Relaxed surfaces of ZnAgGaS3 (I-42d)

Miller indices refer to the conventional cell with roughly a = 5.6 Å, c = 31.4 Å. A slab's termination, or an adsorbate's site, needn't be the most stable one. Unless it was free, the lattice is the bulk crystal's, which may come from another functional.

A (110) slab (12 Ag, 12 Ga, 36 S and 12 Zn atoms), relaxed in r2SCAN+rVV10:
72
Lattice="7.8996 0 0 -3.9498 15.8071 0 0 0 24.6071" pbc="T T F"
S -2.207 11.811 6.722
S 5.974 0.969 6.854
S 6.168 6.601 7.317
S 1.883 6.723 7.296
S 2.014 12.046 7.448
S 2.005 1.211 7.49
Zn 4.109 0.264 7.848
Ag 3.998 5.604 7.828
Ag -0.23 10.881 7.786
Ga 3.975 11.011 7.763
Zn 7.804 0.215 7.897
Ga 0.122 5.6 7.931
Ag 5.89 2.218 9.009
Ag -2.029 12.93 8.962
S 3.992 9.193 9.084
S 0.066 3.758 9.2
Zn -1.947 7.894 9.21
Ga 2.009 2.528 9.34
Zn 2.014 7.928 9.266
Ga 1.895 13.175 9.41
S 3.91 3.777 9.505
S 0.009 9.15 9.542
S 3.83 14.407 9.542
S 0.019 14.457 9.461
S 1.935 1.211 11.218
Ag -0.024 5.289 11.225
S 2.141 6.583 11.224
S 5.754 6.631 11.201
Ga 3.969 5.202 11.315
Ag 3.998 10.463 11.277
S 1.87 11.82 11.266
S 5.931 1.213 11.416
Ga 0.001 10.511 11.383
S -1.827 11.883 11.365
Zn 3.942 15.738 11.447
Zn -0.03 15.76 11.424
Ga 5.926 2.607 13.225
S 4.098 3.979 13.242
Zn 1.967 7.834 13.16
Zn 5.895 7.856 13.183
S 0.007 9.117 13.191
Ag 2.023 2.56 13.331
S -0.105 3.917 13.341
Ga -1.956 13.106 13.292
S 3.91 9.115 13.389
Ag 1.95 13.193 13.382
S -0.171 14.534 13.406
S 4.116 14.486 13.383
S 5.934 1.246 15.065
S 1.855 6.503 15.065
S 5.944 6.554 15.146
S -2.014 11.68 15.102
Ga -0.08 5.271 15.197
Zn 0.039 0.024 15.341
Ga 3.984 10.432 15.267
S 2.041 11.662 15.407
Zn 0.028 15.798 15.397
S 2.017 1.29 15.523
Ag 3.895 5.026 15.645
Ag -0.034 10.121 15.598
Zn 1.879 8.119 16.71
Ga 2.097 13.503 16.676
Ag 5.695 2.977 16.822
Ga 2 3.108 16.844
Zn -1.815 8.167 16.76
Ag -1.927 13.508 16.779
S 3.98 9.115 17.117
S 0.039 4.142 17.159
S 0.243 14.505 17.29
S 3.858 14.626 17.311
S 0.049 8.872 17.753
S 3.718 3.907 17.885

A (103) slab (12 Ag, 12 Ga, 36 S and 12 Zn atoms), relaxed in r2SCAN+rVV10 with the first 39 atoms held:
72
Lattice="5.5858 0 0 -2.7929 17.8905 0 0 0 30.5217" pbc="T T F"
S 4.189 1.601 11.424
S 1.291 7.496 11.414
S -1.291 13.575 11.475
Ag 0 17.525 12.135
Zn 0 5.675 12.176
Ag 2.793 11.716 12.217
S 1.526 3.964 12.73
S -1.243 9.821 12.793
S 1.526 15.677 12.856
Ag 2.793 7.926 13.369
Zn 0 13.966 13.41
Ag 0 2.117 13.451
S 4.295 6.067 14.111
S 1.396 0.15 14.162
S 1.291 12.145 14.172
Zn 2.793 4.367 14.644
Ga 0 10.324 14.641
Ga 2.793 16.301 14.647
S -1.526 14.468 15.137
S 1.243 8.513 15.261
S 4.06 2.557 15.385
Ga 2.793 0.725 15.874
Ga 0 6.701 15.881
Zn 2.793 12.658 15.878
S 1.291 4.88 16.35
S -1.291 10.959 16.411
S 1.396 16.876 16.359
Zn 0 3.059 17.112
Ag 0 14.909 17.071
Ag 2.793 9.1 17.153
S 1.526 1.348 17.666
S 4.343 7.205 17.729
S 1.526 13.061 17.791
Ag 2.793 5.31 18.305
Zn 0 11.35 18.345
Ag 2.793 17.391 18.386
S 4.295 3.451 19.046
S 1.291 9.529 19.107
S -1.396 15.424 19.098
S 4.547 0.204 7.866
Ag 2.844 1.793 8.065
Zn 0.432 16.712 9.121
S 1.241 3.046 9.22
S 4.127 8.892 9.235
S 1.459 14.645 9.152
Ga 0.018 1.165 9.667
S 1.395 11.032 10.139
Zn 3.197 7.156 10.22
Ga 0.424 12.97 10.203
S -1.523 17.138 10.213
S 4.201 5.12 10.352
Ga -0.042 9.323 10.848
Ga 2.809 3.434 10.925
Zn 2.833 15.315 10.932
Zn 2.837 1.757 19.54
Ga -0.027 7.701 19.641
Ga 2.81 13.608 19.588
S 1.247 5.883 20.211
S -1.377 11.929 20.169
Zn 3.16 9.933 20.283
S 1.235 17.75 20.311
Ga -0.066 4.124 20.883
Ga 0.023 15.839 20.857
S 1.267 2.216 21.209
S 1.237 13.944 21.287
S -1.295 8.352 21.361
Zn 0.368 0.127 21.487
Ag 3.186 6.119 21.722
Ag 2.919 3.26 22.506
Ag 2.851 15.136 22.486
S -1.025 16.711 22.715
S 4.767 4.61 22.926

A (105) slab (12 Ag, 12 Ga, 36 S and 12 Zn atoms), relaxed in r2SCAN+rVV10 with the first 26 atoms held:
72
Lattice="5.5858 0 0 -2.7929 21.092 0 0 0 26.6725" pbc="T T F"
S 4.295 8.22 11.1
Ag 2.793 6.239 11.386
S 4.343 4.262 11.503
Ag 2.793 2.285 11.619
S 4.295 0.304 11.906
Zn 0 19.619 12.026
S 1.267 17.686 12.323
S 1.396 13.985 12.435
Ga 0 15.79 12.37
Ag 0 11.906 12.666
S 1.526 9.941 12.934
Zn 0 8.148 13.073
Ga 0 4.319 13.417
S 1.291 6.199 13.387
S 1.243 2.413 13.596
Ga 0 0.507 13.775
S -1.502 19.718 13.805
Zn 2.793 17.77 14.119
S -1.267 15.977 14.258
Ag 2.793 14.012 14.526
Ga 2.793 10.128 14.822
S -1.396 11.933 14.757
S 4.06 8.232 14.869
Zn 2.793 6.299 15.166
S 4.295 4.522 15.286
Ag 2.793 2.541 15.572
S -0.845 7.984 7.053
S 4.257 3.975 7.72
Ag 2.896 9.217 7.766
S 1.313 17.731 7.762
Ag 3.163 6.247 7.864
S 4.239 0.263 8.082
Zn 3.144 2.213 8.49
Ga 0.386 19.474 8.614
S 1.563 13.627 8.671
Ag 0.364 15.807 8.891
Ga -0.08 7.998 9.147
S 1.237 9.925 9.269
S 1.237 6.124 9.401
Ga -0.048 4.244 9.525
Zn 0.278 12.012 9.509
S 1.237 2.315 9.661
Zn 0.053 0.346 9.958
Ag 2.426 17.669 10.025
S -1.307 19.569 10.081
Ga 2.749 13.904 10.561
S -1.462 15.729 10.582
S 3.975 11.958 10.738
Zn 2.796 9.947 10.998
S 4.358 0.527 15.676
S 1.455 17.831 16.029
Ag -0.226 19.845 15.973
Zn 0.028 15.979 16.216
S 1.212 14.02 16.457
S 1.348 10.238 16.63
Ga -0.035 12.054 16.628
S 1.475 6.355 17.106
Ag -0.337 8.288 17.157
Zn 0.047 4.474 17.25
S 1.209 2.504 17.524
Ga 3.142 18.016 17.461
Zn 3.147 14.112 17.635
Ga 5.472 0.592 17.722
S -1.401 16.147 18.069
S -1.498 19.868 18.124
Ag 3.213 10.19 18.313
S -1.242 12.414 18.484
Ga 3.168 6.452 18.573
Zn 3.131 2.584 18.72
S 4.207 4.56 19.105
S 4.038 0.687 19.366
S 4.1 8.209 19.399

A (106) slab (24 Ag, 24 Ga, 72 S and 24 Zn atoms), relaxed in r2SCAN+rVV10 with the first 48 atoms held:
144
Lattice="5.5858 0 0 0 46.0729 0 0 0 24.2548" pbc="T T F"
S 1.291 5.361 11.033
S 1.267 39.898 11.049
S 1.526 1.593 11.144
Ag 0 18.689 11.106
S 1.396 20.78 11.064
Ag 0 30.208 11.106
S 1.502 36.166 11.128
Zn 0 3.392 11.169
Ga 0 7.236 11.174
S 1.243 9.151 11.169
Ga 0 11.065 11.164
Zn 0 14.91 11.169
S 1.526 16.708 11.194
Ga 0 22.584 11.164
Zn 0 26.428 11.169
S 1.502 28.209 11.211
S 1.55 32.187 11.169
Ag 0 34.167 11.233
Zn 0 37.946 11.169
Ga 0 41.791 11.174
Ag 0 45.685 11.233
S 1.291 12.941 11.306
S 1.267 24.476 11.289
S 1.396 43.594 11.274
S 4.084 26.366 12.949
Ag 2.793 5.139 13.022
S 4.295 11.097 13.044
S 4.06 14.83 12.966
Ag 2.793 39.694 13.022
S 4.189 41.785 12.981
Zn 2.793 1.36 13.086
S 4.295 3.141 13.127
S 4.343 7.119 13.086
Ag 2.793 9.099 13.149
Zn 2.793 12.878 13.086
Ga 2.793 16.723 13.091
Ag 2.793 20.617 13.149
S 4.319 22.598 13.061
Zn 2.793 24.396 13.086
Ga 2.793 28.241 13.091
S 4.036 30.156 13.086
Ga 2.793 32.07 13.08
Zn 2.793 35.915 13.086
S 4.319 37.713 13.111
Ga 2.793 43.588 13.08
S 4.189 18.526 13.191
S 4.084 33.945 13.222
S 4.06 45.481 13.206
S 1.281 24.85 6.775
S 1.156 9.36 6.892
S 1.15 13.054 6.878
S 1.058 43.938 6.95
S 1.692 5.724 7.122
S 1.731 36.277 7.182
S 1.729 40.253 7.16
S 1.559 20.596 7.307
S 1.506 1.5 7.385
S 1.415 16.84 7.356
S 1.42 28.453 7.411
S 1.449 32.191 7.361
Ag 0.417 3.738 7.746
Ga 0.294 11.141 7.748
Ag 0.411 22.781 7.686
Zn 0.37 7.344 7.823
Ga 0.381 26.534 7.778
Ag 0.324 34.427 7.786
Ag 0.388 38.289 7.778
Zn 0.411 41.907 7.804
Ga 0.309 45.753 7.893
Ga 0.501 14.902 7.98
Zn 0.363 18.822 7.988
Zn 0.332 30.394 7.99
Ag 2.589 9.214 8.982
Ag 2.452 24.606 8.989
Ag 2.557 43.72 8.965
Zn 2.715 5.39 9.133
Ag 2.462 13.145 9.081
Ga 2.72 36.185 9.145
Zn 2.821 16.87 9.236
S 4.018 18.833 9.178
Ga 2.762 20.803 9.189
S 4.264 26.508 9.248
S 4.016 30.392 9.172
Ga 2.721 32.37 9.184
Zn 2.777 39.944 9.152
S 4.083 45.79 9.188
Ga 2.811 1.636 9.25
S 4.096 3.509 9.325
S 4.229 7.289 9.323
S 4.27 11.236 9.281
S 4.25 14.993 9.251
Zn 2.853 28.421 9.255
S 3.99 34.218 9.27
S 4.277 41.839 9.306
S 4.135 22.619 9.36
S 4.106 38.005 9.38
S 1.314 1.301 14.875
S 1.342 16.687 14.894
S 1.436 32.017 14.932
S 1.303 35.797 14.93
S 1.484 43.54 14.949
S 1.197 5.088 14.985
Zn 0.06 10.886 15
S 1.471 12.798 15.007
Zn 0.028 22.437 15.019
S 1.457 24.314 15.004
S 1.477 28.07 14.974
Ga 0.018 37.67 15.004
Ga 5.513 3.121 15.11
Ga 5.514 6.936 15.071
S 1.223 8.914 15.083
Ga 5.555 18.503 15.066
S 1.225 20.473 15.077
Zn 5.508 33.916 15.122
S 1.29 39.589 15.067
Zn 5.57 45.435 15.103
Ag 5.255 26.161 15.174
Ag 5.245 14.7 15.266
Ag 5.382 30.092 15.273
Ag 5.35 41.659 15.289
Zn 3.125 8.912 16.265
Zn 3.156 20.484 16.267
Ga 3.294 24.404 16.274
Zn 3.163 31.962 16.432
Ga 3.102 39.626 16.362
Ag 3.181 1.017 16.477
Ag 3.117 4.879 16.469
Ga 3.173 12.772 16.477
Ga 3.087 28.165 16.507
Ag 3.21 35.568 16.509
Zn 3.204 43.472 16.451
Ag 3.204 16.525 16.569
S 4.213 10.853 16.843
S 4.242 7.115 16.894
S 4.352 18.711 16.947
S 4.208 22.466 16.899
S 4.298 37.807 16.87
S 4.523 3.029 17.072
S 4.485 33.582 17.132
S 4.522 45.126 17.095
S 3.851 41.441 17.305
S 3.943 26.252 17.377
S 3.949 29.946 17.363
S 4.074 14.456 17.479
